Relaxed structures: Pd(111) on LiCl(110) (rock salt structure)

The metal film is strained to fit the substrate, and the learned potential PET-MAD placed it. DFT then relaxed the substrate's upper half and the film's two nearest planes, with the rest of the film rigid.

The substrate's slab alone (30 Cl and 30 Li atoms), relaxed in r2SCAN+rVV10:
60
Lattice="7.184 0 0 0 15.2395 0 0 0 27.4827" pbc="T T F"
Cl 3.584 2.537 5.5
Cl 7.176 2.537 5.5
Cl 3.584 7.617 5.5
Cl 7.176 7.617 5.5
Cl 3.584 12.697 5.5
Cl 7.176 12.697 5.5
Li 3.587 5.066 5.786
Li 7.179 5.066 5.786
Li 3.587 10.146 5.786
Li 7.179 10.146 5.786
Li 3.587 15.226 5.786
Li 7.179 15.226 5.786
Li 1.779 2.533 7.188
Li 5.371 2.533 7.188
Li 1.779 7.612 7.188
Li 5.371 7.612 7.188
Li 1.779 12.692 7.188
Li 5.371 12.692 7.188
Cl 1.789 -0.002 7.337
Cl 5.381 -0.002 7.337
Cl 1.789 5.078 7.337
Cl 5.381 5.078 7.337
Cl 1.789 10.158 7.337
Cl 5.381 10.158 7.337
Li 0 0 9.146
Li 3.592 0 9.146
Cl 0 2.54 9.146
Cl 3.592 2.54 9.146
Li 0 5.08 9.146
Li 3.592 5.08 9.146
Cl 0 7.62 9.146
Cl 3.592 7.62 9.146
Li 0 10.16 9.146
Li 3.592 10.16 9.146
Cl 0 12.7 9.146
Cl 3.592 12.7 9.146
Cl 1.793 0.001 10.953
Cl 5.385 0.001 10.953
Cl 1.793 5.081 10.953
Cl 5.385 5.081 10.953
Cl 1.793 10.161 10.953
Cl 5.385 10.161 10.953
Li 1.777 2.536 11.1
Li 5.369 2.536 11.1
Li 1.777 7.616 11.1
Li 5.369 7.616 11.1
Li 1.777 12.696 11.1
Li 5.369 12.696 11.1
Li 3.585 5.041 12.503
Li 7.177 5.041 12.503
Li 3.585 10.121 12.503
Li 7.177 10.121 12.503
Li 3.585 15.201 12.503
Li 7.177 15.201 12.503
Cl 3.576 2.545 12.787
Cl 7.168 2.545 12.787
Cl 3.576 7.624 12.787
Cl 7.168 7.624 12.787
Cl 3.576 12.704 12.787
Cl 7.168 12.704 12.787

The strained film alone (68 Pd atoms), relaxed in r2SCAN+rVV10:
68
Lattice="7.184 0 0 0 15.2395 0 0 0 27.4827" pbc="T T F"
Pd 0.552 0.298 15.025
Pd 3.088 1.194 15.025
Pd 5.623 2.091 15.025
Pd 0.975 2.987 15.025
Pd 3.51 3.884 15.025
Pd 6.046 4.78 15.025
Pd 1.397 5.677 15.025
Pd 3.933 6.573 15.025
Pd 6.468 7.47 15.025
Pd 1.82 8.366 15.025
Pd 4.355 9.262 15.025
Pd 6.891 10.159 15.025
Pd 2.242 11.055 15.025
Pd 4.778 11.952 15.025
Pd 0.129 12.848 15.025
Pd 2.665 13.745 15.025
Pd 5.201 14.641 15.025
Pd 4.622 0.852 17.314
Pd 7.157 1.748 17.314
Pd 2.509 2.645 17.314
Pd 5.044 3.541 17.314
Pd 0.396 4.438 17.314
Pd 2.931 5.334 17.314
Pd 5.467 6.23 17.314
Pd 0.818 7.127 17.314
Pd 3.354 8.023 17.314
Pd 5.889 8.92 17.314
Pd 1.241 9.816 17.314
Pd 3.777 10.713 17.314
Pd 6.312 11.609 17.314
Pd 1.664 12.505 17.314
Pd 4.199 13.402 17.314
Pd 6.735 14.298 17.314
Pd 2.086 15.195 17.314
Pd 6.16 0.512 19.577
Pd 1.511 1.408 19.577
Pd 4.047 2.305 19.577
Pd 6.582 3.201 19.577
Pd 1.934 4.098 19.577
Pd 4.469 4.994 19.577
Pd 7.005 5.891 19.577
Pd 2.356 6.787 19.577
Pd 4.892 7.683 19.577
Pd 0.243 8.58 19.577
Pd 2.779 9.476 19.577
Pd 5.314 10.373 19.577
Pd 0.666 11.269 19.577
Pd 3.201 12.166 19.577
Pd 5.737 13.062 19.577
Pd 1.089 13.959 19.577
Pd 3.624 14.855 19.577
Pd 0.525 0.213 21.824
Pd 3.061 1.109 21.824
Pd 5.596 2.006 21.824
Pd 0.948 2.902 21.824
Pd 3.483 3.799 21.824
Pd 6.019 4.695 21.824
Pd 1.37 5.592 21.824
Pd 3.906 6.488 21.824
Pd 6.441 7.384 21.824
Pd 1.793 8.281 21.824
Pd 4.328 9.177 21.824
Pd 6.864 10.074 21.824
Pd 2.215 10.97 21.824
Pd 4.751 11.867 21.824
Pd 0.103 12.763 21.824
Pd 2.638 13.66 21.824
Pd 5.174 14.556 21.824
